Relaxed point defects in Ga27As26N (P1)

Each is one defect in a periodic cell, named by the atoms that it adds and removes. Nearby atoms may have rearranged, and its site needn't be the most stable one. Unless it was free, the lattice is the bulk crystal's, which may come from another functional.

Se in place of one As atom (As129Ga135N5Se, charge +1), relaxed in r2SCAN:
270
Lattice="-6.8831 -7.817 13.2629 -12.6162 13.1326 0.0014 -14.9099 -5.3128 -13.2642" pbc="T T T"
Ga -14.919 -5.285 -13.251
As -13.77 -4.171 -11.414
As -24.074 5.776 -10.916
Ga -21.809 4.891 -10.76
As -21.828 2.462 -10.353
Ga -19.51 1.727 -10.3
As -19.512 -0.657 -9.826
Ga -17.087 -1.302 -9.511
As -17.186 -3.791 -9.434
Ga -14.924 -4.698 -9.317
As -27.509 6.01 -8.955
As -20.625 6.005 -8.955
Ga -25.198 5.192 -8.832
Ga -18.314 5.188 -8.834
As -25.189 2.758 -8.445
As -18.307 2.753 -8.444
Ga -22.96 1.67 -8.279
Ga -16.078 1.668 -8.283
N -22.972 -0.367 -7.981
N -16.089 -0.367 -7.981
Ga -21.019 -1.037 -7.879
Ga -14.136 -1.037 -7.881
As -20.722 -3.491 -7.509
As -13.837 -3.492 -7.512
Ga -18.4 -4.33 -7.395
Ga -11.514 -4.335 -7.399
As -18.381 -6.759 -7.006
As -24.114 6.372 -7.006
As -17.233 6.373 -7.003
Ga -16.101 -7.64 -6.906
Ga -21.834 5.491 -6.906
As -28.725 3.054 -6.531
As -21.844 3.053 -6.529
As -14.962 3.057 -6.527
Ga -26.404 2.334 -6.369
Ga -19.525 2.333 -6.37
Ga -12.643 2.334 -6.375
Ga -23.976 -0.791 -6.245
Ga -17.095 -0.796 -6.247
Ga -10.213 -0.797 -6.249
As -26.405 -0.086 -6.131
As -19.521 -0.086 -6.13
As -12.639 -0.084 -6.131
As -24.087 -3.193 -5.609
As -17.2 -3.198 -5.611
As -10.318 -3.198 -5.613
Ga -21.832 -4.102 -5.434
Ga -14.946 -4.11 -5.438
Ga -20.681 9.019 -5.441
As -21.824 -6.52 -5.054
As -14.942 -6.524 -5.056
As -20.676 6.606 -5.054
Ga -19.514 -7.285 -4.912
Ga -25.248 5.847 -4.912
Ga -18.368 5.84 -4.911
As -19.506 -9.696 -4.528
As -25.242 3.44 -4.527
As -18.357 3.436 -4.525
As -11.474 3.436 -4.531
Ga -29.814 2.646 -4.393
Ga -22.937 2.64 -4.391
Ga -16.054 2.634 -4.393
Ga -9.167 2.634 -4.398
As -29.816 0.219 -4.203
As -22.942 0.215 -4.202
As -16.062 0.212 -4.204
As -9.181 0.212 -4.203
Ga -27.495 -0.578 -3.991
Ga -20.622 -0.577 -3.993
Ga -13.743 -0.578 -3.996
Ga -6.861 -0.576 -3.994
As -27.552 -2.985 -3.588
As -20.67 -2.983 -3.591
As -13.789 -2.984 -3.593
As -6.911 -2.984 -3.594
Ga -25.232 -3.725 -3.495
Ga -18.352 -3.723 -3.497
Ga -11.471 -3.721 -3.498
Ga -17.222 9.395 -3.488
As -18.356 -6.144 -3.095
As -24.089 6.99 -3.096
As -17.21 6.981 -3.089
Ga -22.953 -6.982 -2.946
Ga -16.073 -6.984 -2.948
Ga -21.807 6.146 -2.946
Ga -14.933 6.136 -2.944
As -28.684 3.748 -2.519
As -21.803 3.746 -2.518
As -14.918 3.741 -2.519
As -8.041 3.744 -2.522
Ga -20.647 -10.182 -2.431
Ga -26.38 2.945 -2.429
Ga -19.503 2.941 -2.429
Ga -12.615 2.936 -2.433
Ga -30.945 -0.264 -2.064
Ga -24.077 -0.278 -2.06
Ga -17.198 -0.274 -2.059
Ga -10.317 -0.274 -2.057
As -26.385 0.521 -2.11
As -19.507 0.519 -2.11
As -12.626 0.516 -2.112
As -5.749 0.52 -2.11
Ga -3.442 -0.26 -2.045
As -24.094 -2.67 -1.613
As -17.211 -2.666 -1.615
As -10.327 -2.668 -1.616
As -16.072 10.474 -1.623
Ga -28.667 -3.478 -1.477
Ga -21.794 -3.474 -1.481
Ga -14.913 -3.476 -1.482
Ga -8.031 -3.479 -1.481
Ga -13.809 9.639 -1.39
As -21.799 -5.881 -1.101
As -14.917 -5.883 -1.104
As -20.654 7.249 -1.099
As -13.761 7.235 -1.107
Ga -26.366 -6.653 -0.983
Ga -19.49 -6.651 -0.986
Ga -12.607 -6.65 -0.987
Ga -18.349 6.477 -0.978
Ga -11.45 6.466 -0.967
As -19.495 -9.068 -0.584
As -25.228 4.067 -0.583
As -18.349 4.064 -0.583
As -11.463 4.055 -0.583
Ga -24.08 -9.866 -0.393
Ga -17.198 -9.877 -0.399
Ga -22.934 3.249 -0.398
Ga -16.054 3.254 -0.396
Ga -9.162 3.253 -0.394
As -29.818 0.83 -0.167
As -22.937 0.824 -0.169
As -16.057 0.829 -0.166
As -9.177 0.828 -0.166
As -2.301 0.836 -0.16
Ga -27.519 0.015 -0.001
Ga -20.639 0.012 0.001
Ga -13.76 0.013 0.001
Ga -6.88 0.015 0.006
As -27.546 -2.399 0.397
As -20.663 -2.403 0.395
As -13.779 -2.403 0.392
As -6.895 -2.402 0.389
As -12.62 10.744 0.407
Ga -25.23 -3.157 0.498
Ga -18.349 -3.157 0.493
Ga -11.464 -3.158 0.494
Ga -17.2 9.97 0.505
Ga -10.314 9.962 0.512
As -25.228 -5.567 0.879
As -18.344 -5.568 0.874
As -11.461 -5.568 0.874
As -17.196 7.562 0.877
As -10.314 7.557 0.886
Ga -22.93 -6.382 1.001
Ga -16.047 -6.386 0.997
Ga -21.782 6.739 1.003
Ga -14.901 6.743 1.009
Ga -8.013 6.743 1.006
Ga -20.615 -9.564 1.528
As -22.94 -8.764 1.507
As -16.062 -8.766 1.502
Ga -26.351 3.569 1.527
Ga -19.468 3.565 1.529
Ga -12.583 3.561 1.532
Ga -5.701 3.566 1.533
As -21.794 4.36 1.505
As -14.91 4.363 1.503
As -8.028 4.364 1.507
As -26.387 1.144 1.844
As -19.507 1.142 1.85
As -12.626 1.138 1.848
As -5.747 1.141 1.85
Ga -30.953 0.389 1.958
Ga -24.073 0.387 1.954
Ga -17.194 0.385 1.955
Ga -10.31 0.387 1.96
Ga -3.433 0.392 1.968
As -24.076 -2.039 2.347
As -17.192 -2.043 2.341
As -10.31 -2.043 2.343
As -3.435 -2.041 2.347
Ga -21.813 -2.929 2.499
Ga -14.928 -2.927 2.498
Ga -8.047 -2.925 2.499
Ga -13.792 10.207 2.515
As -21.827 -5.357 2.908
As -14.949 -5.358 2.905
As -8.066 -5.358 2.904
As -13.799 7.775 2.911
Ga -19.511 -6.093 2.953
Ga -12.632 -6.09 2.953
Ga -18.366 7.043 2.959
Ga -11.482 7.038 2.973
As -19.515 -8.476 3.432
As -12.635 -8.473 3.431
As -18.364 4.658 3.434
As -11.484 4.653 3.435
Ga -17.091 -9.121 3.748
Ga -22.83 4.015 3.747
As -29.8 1.521 3.827
As -22.921 1.523 3.825
As -16.038 1.524 3.821
As -9.16 1.518 3.828
Ga -15.937 4.014 3.753
Ga -9.056 4.007 3.754
Ga -27.534 0.61 3.941
Ga -20.661 0.606 3.94
Ga -13.775 0.609 3.944
Ga -6.895 0.611 3.95
As -20.626 -1.813 4.306
As -13.743 -1.813 4.304
As -6.866 -1.815 4.306
Ga -18.314 -2.637 4.417
Ga -11.429 -2.631 4.426
Ga -4.554 -2.63 4.434
As -18.31 -5.068 4.812
As -11.43 -5.066 4.814
As -17.163 8.064 4.818
Ga -16.08 -6.151 4.977
Ga -9.201 -6.144 4.977
Ga -14.933 6.985 4.986
N -16.091 -8.187 5.279
N -14.942 4.948 5.284
N -21.83 4.951 5.277
Ga -14.139 -8.855 5.377
Ga -19.881 4.29 5.368
Ga -12.988 4.277 5.384
As -19.562 1.837 5.744
As -26.452 1.823 5.751
As -12.699 1.823 5.754
Ga -24.133 0.976 5.86
Ga -17.246 0.972 5.854
Ga -10.372 0.983 5.869
As -17.23 -1.449 6.244
Ga -21.839 -2.326 6.35
As -10.353 -1.445 6.255
Ga -14.947 -2.327 6.354
Ga -8.072 -2.321 6.36
As -14.962 -4.765 6.728
As -8.081 -4.765 6.732
Ga -12.641 -5.485 6.889
Ga -18.377 7.652 6.894
Ga -22.838 4.527 7.005
Ga -15.935 4.53 7.022
As -12.642 -7.904 7.131
As -18.372 5.22 7.119
As -16.059 2.123 7.638
Ga -20.734 1.157 7.742
As -22.949 2.13 7.663
Ga -13.795 1.205 7.832
As -20.667 -1.222 8.219
As -13.794 -1.21 8.207
Ga -18.35 -1.98 8.336
Ga -11.479 -1.977 8.349
As -11.476 -4.386 8.734
Ga -9.166 -5.175 8.871
As -9.195 -7.613 9.062
Ga -19.473 4.848 9.258
Se -19.517 2.332 9.673
Ga -17.107 1.56 9.776
As -17.216 -0.842 10.174
As -10.329 -0.833 10.169
Ga -14.913 -1.673 10.318
As -8.039 -4.071 10.747
Ga -12.617 -4.874 10.833
As -18.35 5.83 11.172
As -16.064 2.659 11.665
As -13.769 -0.57 12.165
As -11.469 -3.754 12.682

Se in place of one As atom (As51Ga54N2Se, charge +1), relaxed in HSE06:
108
Lattice="-13.7637 0.0011 0.0001 -5.7343 13.1321 0.0014 -1.1463 -5.314 -13.2642" pbc="T T T"
Ga -8.039 -5.288 -13.25
As -13.768 5.428 -12.857
As -6.899 5.418 -12.867
Ga -18.352 4.658 -12.761
Ga -11.46 4.653 -12.755
As -11.457 2.245 -12.387
As -4.581 2.245 -12.396
Ga -16.052 1.431 -12.257
Ga -9.161 1.428 -12.259
As -9.178 -0.952 -11.757
As -16.06 -0.95 -11.758
Ga -13.735 -1.748 -11.728
Ga -6.854 -1.746 -11.728
As -13.777 -4.172 -11.418
As -6.888 -4.171 -11.412
Ga -17.202 8.207 -11.296
Ga -10.311 8.205 -11.304
As -17.198 5.776 -10.919
As -10.308 5.776 -10.917
Ga -14.943 4.886 -10.754
Ga -8.048 4.888 -10.759
As -14.945 2.456 -10.354
As -8.061 2.456 -10.354
Ga -12.63 1.726 -10.304
Ga -5.746 1.728 -10.306
As -12.635 -0.657 -9.827
As -5.749 -0.657 -9.827
Ga -10.211 -1.299 -9.511
Ga -3.322 -1.298 -9.506
As -16.044 9.342 -9.433
As -9.155 9.342 -9.44
Ga -13.786 8.425 -9.325
Ga -6.894 8.426 -9.321
As -13.746 6.004 -8.959
As -6.864 6.003 -8.956
Ga -18.321 5.186 -8.835
Ga -11.438 5.182 -8.842
As -11.425 2.75 -8.451
As -4.541 2.748 -8.449
Ga -16.078 1.67 -8.278
Ga -9.199 1.668 -8.284
N -9.211 -0.366 -7.985
N -2.323 -0.366 -7.979
Ga -14.139 -1.033 -7.883
Ga -7.268 -1.028 -7.894
As -19.58 9.641 -7.513
As -12.682 9.646 -7.525
Ga -17.259 8.798 -7.399
Ga -10.365 8.786 -7.409
As -17.235 6.369 -7.009
As -10.347 6.362 -7.018
Ga -14.96 5.489 -6.913
Ga -8.068 5.485 -6.907
As -8.082 3.045 -6.529
As -14.96 3.052 -6.527
Ga -12.639 2.34 -6.377
Ga -5.759 2.342 -6.375
Ga -10.22 -0.785 -6.262
Ga -3.319 -0.783 -6.247
As -5.754 -0.09 -6.151
As -12.639 -0.081 -6.136
As -16.067 9.948 -5.603
As -9.175 9.941 -5.629
Ga -13.852 8.974 -5.522
Ga -6.915 9.019 -5.437
As -6.914 6.603 -5.055
As -13.788 6.59 -5.046
Ga -11.473 5.839 -4.926
Ga -4.604 5.844 -4.915
As -11.474 3.436 -4.529
As -4.593 3.437 -4.529
Ga -16.052 2.643 -4.388
Ga -9.169 2.64 -4.388
As -9.192 0.201 -4.202
As -2.286 0.214 -4.208
Ga -13.73 -0.574 -3.995
Ga -6.852 -0.469 -4.008
Se -12.638 10.148 -3.59
As -5.765 10.147 -3.593
Ga -17.22 9.398 -3.49
Ga -10.229 9.382 -3.49
As -17.22 6.982 -3.087
As -10.341 6.977 -3.088
Ga -14.943 6.139 -2.946
Ga -8.041 6.147 -2.946
As -14.919 3.743 -2.515
As -8.041 3.745 -2.517
Ga -12.616 2.945 -2.43
Ga -5.737 2.95 -2.432
Ga -3.419 -0.264 -2.065
As -12.625 0.521 -2.112
As -5.732 0.517 -2.092
Ga -10.321 -0.264 -2.045
As -16.073 10.468 -1.622
As -9.179 10.477 -1.6
Ga -6.877 9.655 -1.478
Ga -13.812 9.638 -1.391
As -13.771 7.234 -1.11
As -6.896 7.25 -1.102
Ga -11.46 6.47 -0.968
Ga -4.591 6.469 -0.979
As -11.468 4.056 -0.58
As -4.587 4.054 -0.579
Ga -9.17 3.256 -0.389
Ga -2.289 3.253 -0.39
As -9.185 0.829 -0.158
As -2.294 0.826 -0.166
Ga -13.762 0.016 0.001

Se in place of one As atom (As51Ga54N2Se, atomic moments summing to 0.6 μB), relaxed in HSE06:
108
Lattice="-13.7637 0.0011 0.0001 -5.7343 13.1321 0.0014 -1.1463 -5.314 -13.2642" pbc="T T T"
Ga -8.04 -5.286 -13.244
As -13.765 5.425 -12.857
As -6.896 5.423 -12.877
Ga -18.351 4.647 -12.765
Ga -11.457 4.648 -12.754
As -11.46 2.24 -12.377
As -4.59 2.236 -12.386
Ga -16.058 1.426 -12.26
Ga -9.16 1.422 -12.252
As -16.057 -0.957 -11.775
As -9.184 -0.961 -11.767
Ga -13.736 -1.745 -11.737
Ga -6.853 -1.745 -11.716
As -13.773 -4.173 -11.417
As -6.887 -4.172 -11.404
Ga -17.198 8.198 -11.281
Ga -10.308 8.208 -11.299
As -17.201 5.763 -10.921
As -10.307 5.777 -10.916
Ga -14.941 4.886 -10.752
Ga -8.042 4.888 -10.769
As -14.948 2.454 -10.358
As -8.062 2.47 -10.357
Ga -12.633 1.716 -10.292
Ga -5.753 1.715 -10.294
As -12.644 -0.671 -9.835
As -5.733 -0.669 -9.815
Ga -10.217 -1.288 -9.513
Ga -3.316 -1.289 -9.513
As -10.318 -3.781 -9.439
As -9.15 9.343 -9.436
Ga -13.79 8.442 -9.312
Ga -6.89 8.427 -9.319
As -13.752 6.019 -8.959
As -6.861 6.001 -8.957
Ga -18.318 5.185 -8.83
Ga -11.447 5.188 -8.839
As -11.429 2.767 -8.454
As -4.537 2.748 -8.447
Ga -16.076 1.669 -8.28
Ga -9.206 1.67 -8.291
N -9.228 -0.353 -7.996
N -2.32 -0.364 -7.98
Ga -14.138 -1.029 -7.882
Ga -7.292 -1.019 -7.901
As -19.575 9.644 -7.512
As -12.656 9.649 -7.522
Ga -17.25 8.805 -7.395
Ga -10.361 8.771 -7.405
As -17.236 6.373 -7.003
As -10.331 6.352 -7.017
Ga -14.96 5.49 -6.913
Ga -8.056 5.472 -6.901
As -8.07 3.044 -6.541
As -14.957 3.052 -6.532
Ga -12.638 2.326 -6.383
Ga -5.758 2.318 -6.378
Ga -10.223 -0.778 -6.276
Ga -3.314 -0.77 -6.245
As -5.738 -0.113 -6.159
As -12.652 -0.095 -6.126
As -9.174 9.944 -5.63
As -16.075 9.95 -5.587
Ga -13.855 8.981 -5.536
Ga -6.913 9.029 -5.435
As -6.912 6.614 -5.055
As -13.788 6.594 -5.047
Ga -11.473 5.83 -4.932
Ga -4.608 5.838 -4.912
As -11.473 3.424 -4.533
As -4.594 3.428 -4.534
Ga -16.052 2.638 -4.393
Ga -9.162 2.629 -4.405
As -9.199 0.193 -4.188
As -2.292 0.211 -4.189
Ga -13.736 -0.562 -3.988
Ga -6.853 -0.464 -4.02
Se -12.636 10.149 -3.596
As -5.757 10.154 -3.592
Ga -17.215 9.385 -3.487
Ga -10.227 9.384 -3.492
As -17.215 6.968 -3.086
As -10.335 6.976 -3.098
Ga -14.935 6.136 -2.943
Ga -8.035 6.145 -2.947
As -14.919 3.737 -2.522
As -8.043 3.742 -2.535
Ga -12.613 2.945 -2.431
Ga -5.74 2.949 -2.436
Ga -3.427 -0.256 -2.053
As -12.611 0.523 -2.109
As -5.743 0.516 -2.091
Ga -10.302 -0.255 -2.032
As -16.071 10.471 -1.621
As -9.177 10.479 -1.599
Ga -6.875 9.65 -1.483
Ga -13.809 9.638 -1.396
As -13.761 7.234 -1.106
As -6.893 7.245 -1.096
Ga -11.449 6.472 -0.972
Ga -4.588 6.46 -0.979
As -4.596 4.047 -0.577
As -11.459 4.058 -0.585
Ga -9.158 3.262 -0.4
Ga -2.295 3.256 -0.398
As -2.29 0.83 -0.158
As -9.181 0.834 -0.138
Ga -13.755 0.022 -0.003

Si in place of one Ga atom (As52Ga53N2Si, charge -1), loosely relaxed in r2SCAN:
108
Lattice="-13.7637 0.0011 0.0001 -5.7343 13.1321 0.0014 -1.1463 -5.314 -13.2642" pbc="T T T"
Ga -8.031 -5.292 -13.248
As -13.774 5.421 -12.863
As -6.888 5.423 -12.869
Ga -18.334 4.669 -12.776
Ga -11.458 4.662 -12.756
As -11.462 2.249 -12.372
As -4.562 2.265 -12.388
Ga -9.168 1.431 -12.222
Ga -16.022 1.45 -12.242
Ga -13.757 -1.756 -11.774
As -16.056 -0.942 -11.786
Ga -6.862 -1.748 -11.716
As -9.201 -0.96 -11.728
As -13.776 -4.178 -11.417
As -6.895 -4.171 -11.401
Ga -17.2 8.184 -11.304
Ga -10.316 8.213 -11.298
As -17.194 5.762 -10.912
As -10.312 5.778 -10.904
Ga -8.052 4.895 -10.765
Ga -14.92 4.903 -10.744
Ga -5.751 1.733 -10.32
As -14.901 2.469 -10.328
As -8.083 2.466 -10.306
Ga -12.567 1.731 -10.244
As -12.716 -0.673 -9.863
As -5.671 -0.653 -9.879
Ga -10.367 -1.367 -9.517
Ga -3.295 -1.302 -9.527
As -16.052 9.293 -9.439
As -9.152 9.343 -9.439
Ga -6.893 8.421 -9.314
Ga -13.743 8.46 -9.27
As -13.703 5.997 -8.941
As -6.861 6 -8.947
Ga -11.383 5.11 -8.801
Ga -18.319 5.174 -8.826
As -11.185 2.643 -8.428
As -4.549 2.742 -8.443
Ga -16.078 1.678 -8.275
Si -8.835 1.274 -8.216
N -9.517 -0.418 -7.977
N -2.328 -0.364 -7.978
Ga -14.157 -1.039 -7.879
Ga -7.213 -0.634 -7.936
As -19.573 9.634 -7.511
As -12.696 9.822 -7.541
Ga -17.257 8.782 -7.392
Ga -10.421 8.855 -7.409
As -17.23 6.36 -7.003
As -10.357 6.41 -7.005
Ga -14.941 5.498 -6.903
Ga -8.082 5.515 -6.885
As -8.095 3.056 -6.569
As -14.918 3.056 -6.547
Ga -12.581 2.326 -6.43
Ga -5.762 2.355 -6.349
Ga -10.386 -0.846 -6.226
Ga -3.304 -0.787 -6.222
As -12.732 -0.083 -6.095
As -5.677 -0.056 -6.076
As -16.077 9.906 -5.591
As -9.169 9.937 -5.609
Ga -13.78 9.075 -5.488
Ga -6.914 9.035 -5.429
As -13.787 6.647 -5.065
As -6.9 6.624 -5.04
Ga -11.484 5.853 -4.916
Ga -4.595 5.852 -4.904
As -11.48 3.439 -4.545
As -4.569 3.452 -4.523
Ga -16.023 2.646 -4.403
Ga -9.176 2.636 -4.419
As -9.203 0.201 -4.242
As -2.307 0.222 -4.166
Ga -6.867 -0.569 -4.002
Ga -13.773 -0.559 -3.948
As -12.639 10.154 -3.596
As -5.754 10.155 -3.58
Ga -17.205 9.404 -3.474
Ga -10.319 9.421 -3.489
As -17.203 6.986 -3.083
As -10.314 6.992 -3.097
Ga -8.031 6.149 -2.929
Ga -14.909 6.171 -2.948
As -8.041 3.739 -2.533
As -14.914 3.764 -2.523
Ga -12.612 2.956 -2.444
Ga -5.734 2.951 -2.44
Ga -10.298 -0.254 -2.075
As -12.612 0.534 -2.103
As -5.77 0.527 -2.104
Ga -3.462 -0.262 -2.041
As -16.05 10.485 -1.615
As -9.174 10.471 -1.604
Ga -13.757 9.664 -1.48
Ga -6.877 9.655 -1.472
As -6.885 7.246 -1.068
As -13.756 7.258 -1.091
Ga -11.448 6.489 -0.981
Ga -4.571 6.479 -0.971
As -11.457 4.069 -0.596
As -4.606 4.064 -0.58
Ga -9.159 3.26 -0.389
Ga -2.306 3.27 -0.405
As -9.18 0.828 -0.162
As -2.3 0.84 -0.164
Ga -13.765 0.023 -0.003

Si in place of one Ga atom (As130Ga134N5Si, charge +1), relaxed in r2SCAN:
270
Lattice="-6.8831 -7.817 13.2629 -12.6162 13.1326 0.0014 -14.9099 -5.3128 -13.2642" pbc="T T T"
As -13.772 -4.173 -11.416
As -24.079 5.755 -10.924
Ga -21.808 4.889 -10.768
As -21.848 2.458 -10.368
Ga -19.521 1.721 -10.317
As -19.514 -0.659 -9.828
Ga -17.086 -1.304 -9.516
As -17.188 -3.791 -9.435
Ga -14.923 -4.697 -9.319
As -27.506 6.011 -8.95
As -20.626 6.001 -8.96
Ga -25.197 5.191 -8.834
As -18.316 2.75 -8.458
As -25.192 2.752 -8.467
Ga -22.962 1.668 -8.284
Ga -16.081 1.666 -8.292
N -22.971 -0.367 -7.981
N -16.09 -0.369 -7.984
Ga -21.017 -1.038 -7.879
Ga -14.137 -1.041 -7.885
As -20.72 -3.488 -7.508
As -13.834 -3.494 -7.513
Ga -18.398 -4.329 -7.393
Ga -11.511 -4.337 -7.401
As -18.382 -6.757 -7.006
As -24.109 6.369 -7.008
As -17.231 6.374 -7.013
Ga -16.101 -7.634 -6.902
Ga -21.828 5.489 -6.907
As -28.727 3.059 -6.529
As -21.845 3.051 -6.535
As -14.966 3.052 -6.537
Ga -26.408 2.333 -6.38
Ga -19.524 2.333 -6.377
Ga -12.649 2.321 -6.392
Ga -10.21 -0.802 -6.253
Ga -23.975 -0.79 -6.244
Ga -17.094 -0.798 -6.249
As -26.404 -0.085 -6.131
As -19.52 -0.086 -6.131
As -12.637 -0.092 -6.133
As -24.082 -3.19 -5.612
As -17.197 -3.196 -5.608
As -10.311 -3.201 -5.615
Ga -21.829 -4.102 -5.433
Ga -14.941 -4.104 -5.435
Ga -20.671 9.02 -5.439
As -21.823 -6.518 -5.055
As -14.939 -6.52 -5.052
As -20.663 6.605 -5.055
Ga -19.513 -7.287 -4.913
Ga -25.246 5.848 -4.914
Ga -18.35 5.841 -4.915
As -19.506 -9.695 -4.531
As -25.24 3.44 -4.538
As -18.358 3.436 -4.53
As -11.471 3.423 -4.543
Ga -29.817 2.641 -4.391
Ga -22.936 2.64 -4.396
Ga -16.058 2.629 -4.404
As -29.821 0.216 -4.2
As -22.939 0.216 -4.205
As -16.061 0.21 -4.204
As -9.176 0.205 -4.205
Ga -27.501 -0.573 -3.989
Ga -20.622 -0.579 -3.995
Ga -13.739 -0.569 -3.993
Ga -6.853 -0.581 -3.998
As -27.546 -2.981 -3.593
As -20.667 -2.983 -3.591
As -13.782 -2.977 -3.587
As -6.899 -2.988 -3.592
Ga -25.227 -3.72 -3.498
Ga -18.349 -3.722 -3.494
Ga -11.464 -3.719 -3.499
Ga -17.197 9.415 -3.501
As -18.355 -6.144 -3.096
As -24.083 6.99 -3.098
As -17.186 6.993 -3.09
Ga -14.911 6.124 -2.964
Ga -22.95 -6.984 -2.948
Ga -16.072 -6.984 -2.947
Ga -21.8 6.145 -2.949
Ga -12.629 2.952 -2.458
As -28.685 3.747 -2.52
As -21.802 3.746 -2.523
As -14.93 3.737 -2.519
As -8.027 3.729 -2.526
Ga -20.644 -10.186 -2.431
Ga -26.382 2.945 -2.435
Ga -19.502 2.939 -2.434
Ga -30.959 -0.259 -2.06
Ga -24.075 -0.275 -2.064
Ga -17.201 -0.275 -2.06
Ga -10.314 -0.273 -2.062
Ga -3.421 -0.283 -2.059
As -26.383 0.522 -2.112
As -19.508 0.519 -2.114
As -12.619 0.534 -2.104
As -5.735 0.508 -2.113
As -24.088 -2.667 -1.617
As -17.208 -2.665 -1.61
As -10.321 -2.665 -1.616
As -16.048 10.448 -1.611
Ga -28.662 -3.464 -1.481
Ga -21.791 -3.474 -1.481
Ga -14.911 -3.475 -1.479
Ga -8.023 -3.48 -1.482
Ga -13.737 9.672 -1.479
As -21.798 -5.88 -1.104
As -14.914 -5.882 -1.104
As -20.646 7.247 -1.101
As -13.716 7.229 -1.098
Ga -26.354 -6.655 -0.986
Ga -19.488 -6.65 -0.987
Ga -12.603 -6.649 -0.99
Ga -18.337 6.48 -0.992
Si -11.464 6.468 -0.977
As -19.493 -9.066 -0.585
As -25.228 4.067 -0.59
As -18.352 4.067 -0.586
As -11.461 4.11 -0.591
Ga -24.073 -9.877 -0.399
Ga -17.197 -9.877 -0.399
Ga -16.065 3.246 -0.394
Ga -22.933 3.251 -0.401
Ga -9.138 3.266 -0.394
As -29.817 0.829 -0.169
As -22.936 0.825 -0.173
As -16.057 0.824 -0.165
As -9.186 0.839 -0.169
As -2.296 0.827 -0.167
Ga -21.791 -13.104 -0.001
Ga -27.518 0.018 -0.002
Ga -20.639 0.012 -0.003
Ga -13.761 0.013 0.001
Ga -6.877 0.022 -0.001
As -27.539 -2.398 0.395
As -20.66 -2.402 0.393
As -13.773 -2.401 0.395
As -6.899 -2.397 0.391
As -12.637 10.738 0.408
Ga -25.224 -3.155 0.493
Ga -18.348 -3.156 0.5
Ga -11.459 -3.158 0.493
Ga -17.198 9.98 0.496
Ga -10.327 9.986 0.476
As -10.344 7.534 0.835
As -25.225 -5.566 0.874
As -18.341 -5.568 0.872
As -11.455 -5.568 0.871
As -17.182 7.567 0.862
Ga -22.926 -6.384 0.999
Ga -16.044 -6.386 0.998
Ga -21.775 6.739 1.001
Ga -14.891 6.732 1.026
Ga -8.005 6.723 0.979
Ga -20.613 -9.564 1.526
As -22.94 -8.766 1.502
As -16.059 -8.766 1.501
Ga -26.348 3.569 1.524
Ga -19.468 3.564 1.53
Ga -5.688 3.558 1.532
As -21.793 4.36 1.502
As -14.923 4.357 1.509
As -8.021 4.358 1.513
Ga -12.596 3.587 1.551
As -26.384 1.144 1.842
As -19.507 1.14 1.844
As -12.618 1.156 1.834
Ga -30.959 0.38 1.949
As -5.745 1.138 1.851
Ga -24.069 0.387 1.951
Ga -17.194 0.387 1.961
Ga -10.308 0.388 1.961
Ga -3.427 0.389 1.961
As -24.072 -2.041 2.344
As -10.309 -2.04 2.343
As -3.436 -2.041 2.347
As -17.191 -2.041 2.352
Ga -21.809 -2.928 2.497
Ga -14.927 -2.926 2.502
Ga -8.045 -2.925 2.5
Ga -13.79 10.216 2.518
Ga -19.51 -6.095 2.95
As -21.825 -5.357 2.904
As -14.943 -5.357 2.904
As -8.055 -5.358 2.901
As -13.811 7.78 2.924
Ga -12.626 -6.092 2.951
Ga -18.352 7.041 2.955
Ga -11.512 7.02 2.966
As -19.514 -8.477 3.431
As -12.632 -8.474 3.428
As -18.368 4.658 3.434
As -11.484 4.648 3.45
Ga -17.09 -9.124 3.744
Ga -22.825 4.013 3.749
As -29.802 1.513 3.82
As -22.919 1.522 3.82
As -16.04 1.521 3.83
As -9.158 1.516 3.831
Ga -15.951 4.009 3.767
Ga -9.053 4 3.76
Ga -27.535 0.608 3.937
Ga -20.657 0.61 3.94
Ga -13.773 0.619 3.94
Ga -6.891 0.611 3.952
As -20.626 -1.812 4.305
As -13.741 -1.806 4.304
As -6.869 -1.813 4.31
Ga -25.197 -2.63 4.423
Ga -18.317 -2.632 4.435
Ga -11.428 -2.63 4.428
Ga -4.554 -2.627 4.434
As -18.306 -5.068 4.808
As -11.424 -5.066 4.809
As -17.164 8.07 4.818
Ga -16.077 -6.153 4.974
Ga -9.193 -6.147 4.977
Ga -14.943 6.981 5.002
N -16.09 -8.189 5.275
N -21.825 4.949 5.278
N -14.95 4.942 5.296
Ga -14.137 -8.858 5.374
Ga -19.874 4.28 5.382
Ga -12.998 4.272 5.4
As -26.453 1.819 5.746
As -19.57 1.825 5.746
As -12.697 1.82 5.757
Ga -24.131 0.98 5.856
Ga -17.252 0.982 5.871
Ga -10.372 0.983 5.873
Ga -21.841 -2.329 6.345
As -17.233 -1.443 6.274
As -10.361 -1.444 6.263
Ga -14.952 -2.321 6.356
Ga -8.076 -2.322 6.364
As -14.957 -4.762 6.724
As -8.08 -4.763 6.732
Ga -12.636 -5.493 6.885
Ga -18.377 7.646 6.894
Ga -22.829 4.52 7.012
Ga -15.958 4.52 7.034
As -12.639 -7.91 7.125
As -18.381 5.227 7.135
As -22.936 2.118 7.645
As -16.063 2.107 7.671
Ga -20.684 1.21 7.814
Ga -13.804 1.21 7.836
As -20.678 -1.206 8.199
As -13.812 -1.206 8.219
Ga -18.384 -1.994 8.356
Ga -11.49 -1.978 8.36
As -11.475 -4.387 8.73
Ga -16.044 -5.193 8.858
Ga -9.167 -5.18 8.87
As -9.181 -7.607 9.056
Ga -19.478 4.749 9.273
As -19.527 2.333 9.665
Ga -17.216 1.61 9.795
As -17.234 -0.85 10.228
As -10.325 -0.828 10.167
Ga -14.909 -1.69 10.341
As -8.036 -4.071 10.743
Ga -12.599 -4.887 10.832
As -18.359 5.835 11.153
As -16.052 2.656 11.651
As -13.757 -0.561 12.159
As -11.462 -3.756 12.68
